Relaxed surfaces of Pb8Te (I4/mmm)

Miller indices refer to the conventional cell with roughly a = 10.5 Å, c = 5.2 Å. A slab's termination, or an adsorbate's site, needn't be the most stable one. Unless it was free, the lattice is the bulk crystal's, which may come from another functional.

A (110) slab with Pb2 beyond the crystal's formula (34 Pb and 4 Te atoms), relaxed in r2SCAN:
38
Lattice="5.0865 0 0 0 14.8613 0 0 0 29.2813" pbc="T T F"
Te 2.543 0.067 6.45
Pb 0 1.687 7.405
Pb 0 13.052 7.496
Pb 2.543 10.582 7.555
Pb 2.543 7.794 9.314
Pb 0 4.673 9.52
Pb 0 10.142 9.556
Pb 2.543 2.502 9.768
Pb 2.543 12.625 10.076
Pb 0 0.024 10.182
Pb 0 7.468 11.459
Pb 2.543 5.19 11.885
Pb 2.543 9.78 12.088
Pb 0 2.817 12.216
Pb 0 12.16 12.369
Pb 2.543 0.272 12.492
Pb 2.543 2.944 14.453
Te 0 0 14.641
Te 2.543 7.431 14.641
Pb 0 9.579 14.593
Pb 0 5.282 14.688
Pb 2.543 11.917 14.828
Pb 2.543 14.589 16.789
Pb 0 2.701 16.913
Pb 0 12.044 17.065
Pb 2.543 5.082 17.193
Pb 2.543 9.671 17.396
Pb 0 7.393 17.822
Pb 0 14.837 19.099
Pb 2.543 2.236 19.206
Pb 2.543 12.36 19.514
Pb 0 4.72 19.726
Pb 0 10.188 19.761
Pb 2.543 7.067 19.967
Pb 2.543 4.28 21.726
Pb 0 1.809 21.785
Pb 0 13.175 21.876
Te 2.543 14.794 22.831

A (110) slab with Pb6 beyond the crystal's formula (14 Pb and 1 Te atoms), relaxed in r2SCAN:
15
Lattice="5.0865 0 0 2.5433 7.4306 0 0 0 24.3265" pbc="T T F"
Pb 0 0 7.322
Pb 2.543 2.511 7.251
Pb 5.087 4.92 7.251
Pb 2.543 0 9.534
Pb 5.087 2.513 9.573
Pb 2.543 4.918 9.573
Te 0 0 12.163
Pb 2.543 2.368 12.163
Pb 5.087 5.063 12.163
Pb 2.543 0 14.792
Pb 5.087 2.513 14.754
Pb 2.543 4.918 14.754
Pb 0 0 17.005
Pb 2.543 2.511 17.075
Pb 5.087 4.92 17.075

A (110) slab with Pb4 beyond the crystal's formula (36 Pb and 4 Te atoms), relaxed in r2SCAN:
40
Lattice="5.0865 0 0 0 14.8613 0 0 0 29.2813" pbc="T T F"
Te 2.543 0 6.4
Pb 0 1.782 7.399
Pb 0 13.079 7.399
Pb 2.543 4.47 7.48
Pb 2.543 10.391 7.48
Pb 2.543 7.431 9.26
Pb 0 4.895 9.452
Pb 0 9.966 9.452
Pb 2.543 2.397 9.914
Pb 2.543 12.464 9.914
Pb 0 0 10.141
Pb 0 7.431 11.487
Pb 2.543 5.097 12.085
Pb 2.543 9.765 12.085
Pb 0 2.763 12.22
Pb 0 12.099 12.22
Pb 2.543 0 12.486
Te 0 0 14.641
Pb 2.543 2.75 14.641
Pb 0 5.186 14.641
Te 2.543 7.431 14.641
Pb 0 9.675 14.641
Pb 2.543 12.112 14.641
Pb 2.543 0 16.796
Pb 0 2.763 17.061
Pb 0 12.099 17.061
Pb 2.543 5.097 17.196
Pb 2.543 9.765 17.196
Pb 0 7.431 17.794
Pb 0 0 19.14
Pb 2.543 2.397 19.367
Pb 2.543 12.464 19.367
Pb 0 4.895 19.829
Pb 0 9.966 19.829
Pb 2.543 7.431 20.021
Pb 2.543 4.47 21.802
Pb 2.543 10.391 21.802
Pb 0 1.782 21.882
Pb 0 13.079 21.882
Te 2.543 0 22.881

A (110) slab (32 Pb and 4 Te atoms), relaxed in r2SCAN:
36
Lattice="5.0865 0 0 0 14.8613 0 0 0 29.2813" pbc="T T F"
Pb 0 12.058 7.364
Te 2.543 0.751 7.496
Pb 2.543 9.911 7.523
Pb 0 0.03 9.16
Pb 2.543 2.897 9.625
Pb 2.543 12.422 9.626
Pb 0 9.878 9.756
Pb 2.543 7.477 9.892
Pb 0 5.122 10.017
Pb 0 2.456 11.876
Pb 2.543 0.151 12.073
Pb 2.543 10.052 12.105
Pb 0 12.584 12.075
Pb 0 7.644 12.319
Pb 2.543 4.998 12.498
Pb 0 10.32 14.446
Te 0 0 14.641
Te 2.543 7.431 14.641
Pb 2.543 12.555 14.585
Pb 2.543 2.306 14.696
Pb 0 4.541 14.835
Pb 2.543 9.863 16.783
Pb 0 7.218 16.962
Pb 0 2.278 17.206
Pb 2.543 4.809 17.176
Pb 2.543 14.71 17.208
Pb 0 12.405 17.405
Pb 0 9.739 19.264
Pb 2.543 7.385 19.389
Pb 0 4.984 19.526
Pb 2.543 2.439 19.655
Pb 2.543 11.965 19.656
Pb 0 14.831 20.121
Pb 2.543 4.95 21.758
Te 2.543 14.111 21.785
Pb 0 2.803 21.917

A (110) slab with Pb6Te beyond the crystal's formula (30 Pb and 4 Te atoms), relaxed in r2SCAN:
34
Lattice="5.0865 0 0 0 14.8613 0 0 0 29.2813" pbc="T T F"
Te 2.543 14.022 7.029
Pb 0 12.298 7.195
Pb 0 4.704 9.428
Pb 2.543 7.209 9.618
Pb 2.543 2.375 9.684
Pb 2.543 12.4 9.682
Pb 0 10.049 9.762
Pb 0 14.744 9.8
Pb 0 7.131 11.747
Pb 2.543 4.784 11.883
Pb 2.543 9.561 12.032
Pb 0 2.463 12.055
Pb 2.543 14.771 12.107
Pb 0 12.194 12.281
Pb 0 5.165 14.383
Pb 2.543 12.23 14.41
Te 0 0 14.641
Te 2.543 7.431 14.641
Pb 2.543 2.632 14.871
Pb 0 9.696 14.898
Pb 0 2.667 17.001
Pb 2.543 0.09 17.174
Pb 2.543 5.3 17.249
Pb 0 12.398 17.226
Pb 2.543 10.077 17.398
Pb 0 7.731 17.534
Pb 0 0.117 19.481
Pb 0 4.812 19.52
Pb 2.543 2.462 19.599
Pb 2.543 12.487 19.597
Pb 2.543 7.652 19.663
Pb 0 10.157 19.854
Pb 0 2.563 22.087
Te 2.543 0.839 22.252

A (110) slab with Pb4Te beyond the crystal's formula (28 Pb and 4 Te atoms), relaxed in r2SCAN:
32
Lattice="5.0865 0 0 0 14.8613 0 0 0 29.2813" pbc="T T F"
Te 0 0 7.813
Pb 2.543 0 9.655
Pb 0 2.554 9.708
Pb 2.543 4.915 9.713
Pb 2.543 9.947 9.713
Pb 0 12.307 9.708
Pb 0 7.431 9.795
Pb 2.543 2.589 12.015
Pb 2.543 7.431 12.038
Pb 2.543 12.272 12.015
Pb 0 5.06 12.162
Pb 0 9.801 12.162
Pb 0 0 12.358
Te 2.543 0 14.641
Pb 0 2.586 14.641
Pb 2.543 4.937 14.641
Te 0 7.431 14.641
Pb 2.543 9.924 14.641
Pb 0 12.275 14.641
Pb 0 0 16.923
Pb 0 5.06 17.119
Pb 0 9.801 17.119
Pb 2.543 7.431 17.243
Pb 2.543 2.589 17.266
Pb 2.543 12.272 17.266
Pb 0 7.431 19.486
Pb 2.543 0 19.626
Pb 0 2.554 19.574
Pb 2.543 4.915 19.569
Pb 2.543 9.947 19.569
Pb 0 12.307 19.574
Te 0 0 21.468

A (110) slab with Pb16 beyond the crystal's formula (32 Pb and 2 Te atoms), relaxed in r2SCAN:
34
Lattice="5.0865 0 0 0 14.8613 0 0 0 29.2813" pbc="T T F"
Pb 2.543 10.069 7.517
Pb 0 12.223 7.517
Pb 2.543 2.61 9.699
Pb 0 4.821 9.699
Pb 2.543 7.502 9.689
Pb 0 14.79 9.689
Pb 0 9.845 9.759
Pb 2.543 12.447 9.759
Pb 2.543 0.135 11.992
Pb 0 7.296 11.992
Pb 0 2.527 12.099
Pb 2.543 4.904 12.099
Pb 2.543 9.913 12.189
Pb 0 12.379 12.189
Te 0 0 14.641
Pb 2.543 2.454 14.645
Pb 0 4.977 14.645
Te 2.543 7.431 14.641
Pb 0 9.885 14.636
Pb 2.543 12.407 14.636
Pb 0 2.483 17.092
Pb 2.543 4.948 17.092
Pb 2.543 9.958 17.182
Pb 0 12.334 17.182
Pb 0 7.565 17.289
Pb 2.543 14.726 17.289
Pb 2.543 2.414 19.523
Pb 0 5.017 19.523
Pb 0 0.071 19.593
Pb 2.543 7.36 19.593
Pb 0 10.04 19.583
Pb 2.543 12.251 19.583
Pb 0 2.638 21.765
Pb 2.543 4.792 21.765

A (110) slab with Pb10 beyond the crystal's formula (18 Pb and 1 Te atoms), relaxed in r2SCAN:
19
Lattice="5.0865 0 0 2.5433 7.4306 0 0 0 29.2813" pbc="T T F"
Pb 5.087 2.626 7.428
Pb 2.543 4.804 7.428
Pb 0 0 9.571
Pb 2.543 2.454 9.684
Pb 5.087 4.977 9.684
Pb 2.543 0 11.96
Pb 5.087 2.503 12.196
Pb 2.543 4.928 12.196
Te 0 0 14.641
Pb 2.543 2.477 14.641
Pb 5.087 4.953 14.641
Pb 5.087 2.503 17.085
Pb 2.543 4.928 17.085
Pb 2.543 0 17.321
Pb 2.543 2.454 19.597
Pb 5.087 4.977 19.597
Pb 0 0 19.71
Pb 5.087 2.626 21.853
Pb 2.543 4.804 21.853

A (110) slab with Pb18 beyond the crystal's formula (34 Pb and 2 Te atoms), relaxed in r2SCAN:
36
Lattice="5.0865 0 0 0 14.8613 0 0 0 29.2813" pbc="T T F"
Pb 2.543 10.402 7.436
Pb 0 12.567 7.537
Pb 0 2.207 7.669
Pb 0 4.802 9.539
Pb 2.543 7.727 9.47
Pb 2.543 2.424 9.659
Pb 0 10.098 9.653
Pb 2.543 12.591 9.899
Pb 0 14.825 9.916
Pb 0 7.488 11.709
Pb 2.543 5.125 11.835
Pb 2.543 9.894 12.125
Pb 0 2.79 12.198
Pb 2.543 0.227 12.31
Pb 0 12.329 12.44
Pb 2.543 2.863 14.384
Te 0 0 14.641
Te 2.543 7.431 14.641
Pb 0 9.611 14.602
Pb 0 5.25 14.679
Pb 2.543 11.998 14.898
Pb 0 2.532 16.841
Pb 2.543 14.634 16.971
Pb 0 12.072 17.083
Pb 2.543 4.967 17.157
Pb 2.543 9.736 17.446
Pb 0 7.373 17.572
Pb 0 0.037 19.365
Pb 2.543 2.271 19.382
Pb 0 4.763 19.629
Pb 2.543 12.437 19.623
Pb 0 10.059 19.742
Pb 2.543 7.134 19.811
Pb 0 12.654 21.612
Pb 0 2.295 21.744
Pb 2.543 4.46 21.845

A (110) slab with Pb2Te beyond the crystal's formula (18 Pb and 3 Te atoms), relaxed in r2SCAN:
21
Lattice="5.0865 0 0 2.5433 7.4306 0 0 0 29.2813" pbc="T T F"
Te 2.543 0 6.738
Pb 5.087 2.049 7.286
Pb 2.543 5.382 7.286
Pb 2.543 2.525 9.569
Pb 5.087 4.905 9.569
Pb 0 0 9.761
Pb 2.543 0 11.803
Pb 5.087 2.579 12.184
Pb 2.543 4.852 12.184
Te 0 0 14.641
Pb 2.543 2.383 14.641
Pb 5.087 5.048 14.641
Pb 5.087 2.579 17.097
Pb 2.543 4.852 17.097
Pb 2.543 0 17.478
Pb 0 0 19.52
Pb 2.543 2.525 19.712
Pb 5.087 4.905 19.712
Pb 5.087 2.049 21.996
Pb 2.543 5.382 21.996
Te 2.543 0 22.543

A (211) slab (32 Pb and 4 Te atoms), relaxed in r2SCAN+rVV10 with the first 12 atoms held:
36
Lattice="7.7922 0 0 -2.4518 10.2787 0 0 0 27.0124" pbc="T T F"
Pb 1.543 2.227 11.794
Pb 0.689 5.643 11.786
Pb -0.128 9.071 11.784
Te 6.158 3.327 12.927
Pb 5.34 6.78 12.901
Pb 4.523 10.153 12.953
Pb 3.834 1.012 14.068
Pb 2.98 4.428 14.06
Pb 2.2 7.862 14.07
Pb 0.689 2.12 15.209
Pb -0.091 5.554 15.219
Pb -0.945 8.971 15.211
Pb 5.037 1.217 7.257
Pb 3.66 8.012 7.404
Pb 4.472 4.648 7.53
Pb 1.47 5.704 8.497
Pb 0.63 9.123 8.517
Pb 2.207 2.374 8.613
Te 7.497 0.224 8.769
Pb 6.047 6.846 9.54
Pb 6.861 3.501 9.569
Pb 4.602 1.052 10.605
Pb 2.985 7.961 10.63
Pb 3.785 4.593 10.728
Pb 5.277 3.172 16.361
Pb 3.625 10.138 16.394
Te 4.564 6.781 16.673
Pb 3.001 0.939 17.631
Pb 2.049 4.257 17.571
Pb 1.182 7.7 17.589
Pb -0.184 2.049 18.557
Pb -1.034 5.418 18.579
Pb -1.9 8.975 18.585
Pb 4.602 3.123 19.534
Pb 3.541 6.486 19.505
Te 2.807 9.822 19.566

A (321) slab (80 Pb and 10 Te atoms), relaxed in r2SCAN+rVV10 with the first 36 atoms held:
90
Lattice="14.6135 0 0 4.3577 14.9627 0 0 0 26.9681" pbc="T T F"
Pb 9.017 2.348 11.392
Pb 14.613 4.806 11.4
Pb 5.616 7.331 11.361
Pb 11.196 9.829 11.392
Pb 16.792 12.288 11.4
Pb 7.795 14.813 11.361
Te 0 0 12.23
Pb 5.597 2.493 12.231
Pb 11.196 4.989 12.228
Te 2.179 7.481 12.23
Pb 7.776 9.974 12.231
Pb 13.375 12.47 12.228
Pb 11.176 0.15 13.098
Pb 2.179 2.675 13.06
Pb 7.776 5.134 13.067
Pb 13.355 7.631 13.098
Pb 4.358 10.156 13.06
Pb 9.954 12.615 13.067
Pb 7.795 0.283 13.87
Pb 13.375 2.781 13.901
Pb 4.358 5.24 13.909
Pb 9.974 7.765 13.87
Pb 15.553 10.262 13.901
Pb 6.537 12.721 13.909
Te 4.358 0.433 14.739
Pb 9.954 2.926 14.74
Pb 15.553 5.422 14.737
Te 6.537 7.915 14.739
Pb 12.133 10.407 14.74
Pb 17.732 12.903 14.737
Pb 0.92 0.583 15.607
Pb 6.537 3.108 15.569
Pb 12.133 5.567 15.576
Pb 3.099 8.065 15.607
Pb 8.715 10.59 15.569
Pb 14.312 13.048 15.576
Te 8.829 7.085 7.386
Pb 4.915 11.769 7.538
Pb 2.433 4.485 7.694
Pb 4.894 6.75 8.227
Pb 10.932 9.092 8.156
Pb 16.267 11.843 8.206
Pb 8.176 1.762 8.32
Pb 13.682 4.228 8.29
Pb 6.998 14.28 8.263
Pb 7.038 9.442 8.669
Pb 4.75 2.019 8.837
Te 14.801 14.589 8.797
Pb 10.185 4.424 8.974
Pb 12.657 12.39 9.03
Pb 16.13 7.315 9.158
Pb 18.274 14.489 9.163
Te 12.907 7.015 9.333
Pb 6.796 4.512 9.734
Pb 3.775 9.651 9.727
Pb 9.076 11.872 9.673
Pb 1.427 2.157 9.773
Pb 14.506 10.047 10.419
Pb 9.095 7.22 10.49
Pb 12.325 2.298 10.574
Pb 3.535 4.721 10.621
Pb 5.851 12.184 10.582
Pb 11.135 14.764 10.603
Pb 3.002 3.194 16.348
Pb 8.825 5.616 16.394
Pb 14.373 8.114 16.365
Pb 5.043 10.693 16.386
Pb 12.055 0.695 16.478
Pb 11.002 12.831 16.549
Pb 14.354 3.403 17.234
Pb 5.109 5.757 17.195
Pb 7.119 13.226 17.241
Pb 16.432 11.006 17.295
Te 8.244 0.9 17.635
Pb 5.02 0.599 17.81
Pb 7.234 8.388 17.805
Pb 12.851 10.487 17.939
Pb 10.965 3.49 17.994
Pb 1.786 5.896 18.131
Te 10.707 8.288 18.171
Pb 18.47 13.435 18.299
Pb 12.974 6.152 18.648
Pb 1.643 1.165 18.741
Pb 7.468 3.686 18.678
Pb 3.897 8.597 18.705
Pb 9.241 11.034 18.762
Pb 14.576 13.786 18.812
Pb 4.104 3.43 19.274
Pb 5.979 11.108 19.43
Te 12.321 0.83 19.582

A (411) slab (40 Pb and 5 Te atoms), relaxed in r2SCAN+rVV10 with the first 15 atoms held:
45
Lattice="10.5671 0 0 1.5274 11.4821 0 0 0 24.9893" pbc="T T F"
Pb 1.713 2.926 10.996
Pb 5.238 2.927 10.997
Pb 8.759 2.952 10.966
Te 0 0 11.749
Pb 8.546 11.462 11.732
Pb 3.548 0.021 11.766
Pb 3.335 8.531 12.531
Pb 6.857 8.555 12.501
Pb 10.381 8.556 12.502
Pb 5.143 5.651 13.227
Pb 1.622 5.627 13.258
Pb 8.665 5.625 13.256
Pb 3.403 2.679 13.992
Te 6.951 2.699 14.01
Pb 10.5 2.72 14.027
Te 7.82 5.959 7.059
Pb 4.886 6.673 7.255
Pb 1.571 5.847 7.597
Pb 7.209 3.12 8.004
Pb 3.646 3.172 8.065
Pb 10.536 3.14 8.172
Pb 5.496 0.167 8.818
Pb 1.868 0.402 8.864
Pb 9.083 0.015 9.009
Te 5.144 9.169 9.025
Pb 1.657 8.546 9.529
Pb 8.701 8.803 9.576
Pb 7.016 5.877 10.003
Pb 3.609 5.754 10.143
Pb 10.458 5.807 10.336
Pb 6.929 11.109 14.721
Pb 3.383 11.174 14.759
Pb 10.431 11.167 14.785
Pb 1.555 8.274 15.415
Pb 8.46 8.155 15.537
Pb 5.062 8.221 15.61
Pb 10.515 5.403 16.002
Pb 7.07 4.967 16.197
Te 3.907 5.28 16.176
Pb 5.643 2.067 16.92
Pb 1.939 2.19 16.937
Pb 9.159 2.077 17.065
Pb 5.109 10.912 17.526
Pb 1.715 10.779 17.645
Pb 8.838 10.811 17.57

A (101) slab (24 Pb and 3 Te atoms), relaxed in r2SCAN+rVV10:
27
Lattice="7.7922 0 0 0.8173 7.7492 0 0 0 26.5322" pbc="T T F"
Pb 3.227 0.534 7.352
Pb 0.87 3.154 7.352
Pb 6.387 5.749 7.553
Te 0.171 0.154 7.918
Pb 5.448 2.596 8.786
Pb 3.153 5.146 8.786
Pb 2.231 2.008 10.127
Pb 7.805 4.613 10.274
Pb 5.406 7.278 10.274
Pb 6.922 1.65 11.685
Pb 4.542 4.089 11.678
Pb 2.367 6.711 11.685
Pb 3.881 1.058 13.266
Pb 1.459 3.749 13.266
Te 6.975 6.278 13.266
Pb 6.21 3.156 14.848
Pb 3.79 5.845 14.848
Pb 0.798 0.718 14.854
Pb 5.328 0.194 16.258
Pb 0.751 5.278 16.258
Pb 3.109 2.798 16.405
Pb 7.684 2.211 17.746
Pb 3.005 7.41 17.746
Te 5.169 4.652 18.615
Pb 7.563 6.807 18.979
Pb 4.471 1.653 19.18
Pb 2.113 4.273 19.18

A (301) slab (32 Pb and 4 Te atoms), relaxed in r2SCAN+rVV10 with the first 18 atoms held:
36
Lattice="10.5671 0 0 5.4238 9.069 0 0 0 23.0506" pbc="T T F"
Pb 7.164 2.035 10.116
Te 3.616 2.051 10.094
Pb 10.634 2.066 10.072
Pb 5.424 5.104 10.116
Pb 8.945 5.073 10.092
Pb 12.47 5.072 10.094
Pb 7.232 8.066 10.072
Pb 10.753 8.098 10.094
Pb 14.277 8.097 10.096
Pb 7.019 0.016 12.935
Pb 3.616 6.016 12.935
Te 0 0 12.956
Pb 5.329 3.022 12.955
Pb 8.854 3.021 12.956
Pb 12.375 3.053 12.978
Pb 7.137 6.048 12.956
Pb 10.662 6.047 12.958
Pb 8.972 9.053 12.978
Pb 8.88 1.022 7.346
Pb 5.435 7.097 7.346
Pb 1.745 0.99 7.357
Pb 5.285 0.962 7.409
Te 6.879 3.901 7.356
Pb 3.538 4.042 7.409
Pb 10.684 4.077 7.41
Pb 8.983 7.077 7.41
Pb 12.56 7.123 7.352
Pb 8.898 1.089 15.641
Pb 10.623 4.043 15.64
Pb 8.922 7.042 15.64
Pb 5.501 7.078 15.641
Pb 5.303 1.028 15.705
Pb 1.871 1.061 15.694
Pb 3.604 4.023 15.705
Pb 7.046 3.996 15.698
Te 12.728 7.218 15.694

A (110) slab (16 Pb and 2 Te atoms), relaxed in r2SCAN+rVV10 with the first 6 atoms held:
18
Lattice="5.047 0 0 2.5235 7.3722 0 0 0 26.7085" pbc="T T F"
Pb 2.524 0 12.087
Pb 5.047 2.456 12.126
Pb 2.524 4.916 12.126
Te 0 0 14.582
Pb 2.524 2.495 14.582
Pb 5.047 4.877 14.582
Te 2.524 0 7.011
Pb 5.047 2.176 7.378
Pb 2.524 5.196 7.378
Pb 2.524 2.46 9.588
Pb 5.047 4.912 9.588
Pb 0 0 9.807
Pb 2.524 0 17.154
Pb 5.047 2.459 17.202
Pb 2.524 4.913 17.202
Pb 0 0 19.478
Pb 2.524 2.45 19.484
Pb 5.047 4.922 19.484

A (111) slab (48 Pb and 6 Te atoms), relaxed in r2SCAN+rVV10 with the first 18 atoms held:
54
Lattice="11.5833 0 0 -2.1991 11.3726 0 0 0 26.2214" pbc="T T F"
Pb 3.126 0.604 11.375
Pb 6.28 4.376 11.397
Pb 9.384 8.189 11.375
Pb 0.488 2.832 12.07
Te 3.593 6.594 12.07
Pb 6.697 10.356 12.07
Pb 0.905 8.811 12.743
Pb 6.258 1.21 12.764
Pb 9.384 4.999 12.764
Pb 3.593 3.41 13.457
Pb 6.719 7.198 13.457
Pb -1.711 10.97 13.479
Te 9.384 1.815 14.152
Pb 0.905 5.577 14.152
Pb 4.081 9.425 14.152
Pb 3.593 0.22 14.847
Pb 6.697 4.032 14.825
Pb 9.851 7.804 14.847
Pb 8.254 2.747 7.499
Pb 0.05 6.427 7.533
Pb 3.083 10.103 7.533
Pb 2.761 0.968 7.727
Pb 8.958 8.478 7.727
Te 5.881 4.705 8.073
Pb -0.077 3.214 8.639
Pb 6.214 10.838 8.639
Pb 3.286 6.846 8.925
Te -1.894 11.121 9.163
Pb 5.736 1.445 9.293
Pb 9.054 5.467 9.293
Pb 0.583 9.077 9.361
Pb 3.11 3.518 9.753
Pb 6.52 7.651 9.753
Pb 8.963 2.162 10.614
Pb 0.498 5.856 10.677
Pb 3.729 9.772 10.677
Pb 0.896 2.552 15.544
Pb 7.048 10.009 15.544
Pb 4.013 6.246 15.607
Pb 6.456 0.757 16.468
Pb 9.867 4.89 16.468
Pb 3.923 2.941 16.929
Pb 7.241 6.963 16.929
Pb -1.388 10.703 16.861
Te 1.089 8.66 17.058
Pb 9.69 1.562 17.296
Pb 1.471 5.194 17.582
Pb 4.564 8.943 17.582
Te 7.096 3.703 18.149
Pb -1.367 7.44 18.495
Pb 1.82 11.302 18.495
Pb 1.343 1.981 18.688
Pb 4.723 5.661 18.722
Pb 7.694 9.678 18.688

A (210) slab (80 Pb and 10 Te atoms), relaxed in r2SCAN+rVV10 with the first 36 atoms held:
90
Lattice="5.047 0 0 0 46.6261 0 0 0 26.0765" pbc="T T F"
Pb 2.524 2.367 11.084
Pb 2.524 10.1 11.095
Pb 2.524 17.872 11.097
Pb 2.524 25.68 11.084
Pb 2.524 33.413 11.095
Pb 2.524 41.185 11.097
Pb 0 15.53 11.837
Pb 0 38.843 11.837
Te 0 0 11.873
Pb 0 7.783 11.908
Te 0 23.313 11.873
Pb 0 31.096 11.908
Pb 2.524 5.441 12.648
Pb 2.524 28.754 12.648
Pb 2.524 13.213 12.651
Pb 2.524 20.946 12.662
Pb 2.524 36.526 12.651
Pb 2.524 44.259 12.662
Pb 0 3.107 13.426
Pb 0 10.878 13.429
Pb 0 18.686 13.415
Pb 0 26.42 13.426
Pb 0 34.191 13.429
Pb 0 41.999 13.415
Pb 2.524 0.789 14.239
Pb 2.524 8.536 14.168
Te 2.524 16.319 14.204
Pb 2.524 24.102 14.239
Pb 2.524 31.849 14.168
Te 2.524 39.632 14.204
Pb 0 6.219 14.982
Pb 0 13.952 14.993
Pb 0 21.76 14.979
Pb 0 29.532 14.982
Pb 0 37.265 14.993
Pb 0 45.073 14.979
Te 0 36.677 7.258
Pb 0 21.392 7.429
Pb 0 44.7 7.462
Pb 2.524 19.167 7.95
Pb 2.524 34.951 7.908
Pb 2.524 42.461 7.981
Pb 2.524 4.105 8.338
Pb 2.524 11.634 8.349
Pb 2.524 27.388 8.292
Pb 0 40.17 8.728
Pb 0 17.016 8.831
Pb 0 9.182 8.857
Pb 0 32.286 8.879
Pb 0 1.105 9.022
Pb 0 24.436 9.037
Te 2.524 30.348 9.031
Te 2.524 7.021 9.188
Pb 2.524 22.214 9.473
Pb 2.524 45.536 9.515
Pb 2.524 14.76 9.615
Pb 2.524 38.044 9.579
Pb 0 19.99 10.229
Pb 0 43.204 10.207
Pb 0 4.643 10.337
Pb 0 12.434 10.323
Pb 0 27.922 10.309
Pb 0 35.701 10.301
Pb 2.524 11.676 15.74
Pb 2.524 3.886 15.754
Pb 2.524 27.244 15.776
Pb 2.524 35.023 15.767
Pb 2.524 42.955 15.848
Pb 2.524 19.741 15.869
Pb 0 1.559 16.462
Pb 0 24.901 16.498
Pb 0 17.409 16.561
Pb 0 40.731 16.603
Te 0 9.298 16.888
Te 0 32.597 17.045
Pb 2.524 38.509 17.04
Pb 2.524 15.215 17.054
Pb 2.524 7.138 17.219
Pb 2.524 30.66 17.198
Pb 2.524 45.929 17.245
Pb 2.524 22.775 17.348
Pb 0 4.685 17.727
Pb 0 12.214 17.739
Pb 0 35.557 17.784
Pb 0 20.485 18.096
Pb 0 43.779 18.127
Pb 0 27.994 18.168
Pb 2.524 18.246 18.615
Pb 2.524 41.553 18.647
Te 2.524 26.268 18.819
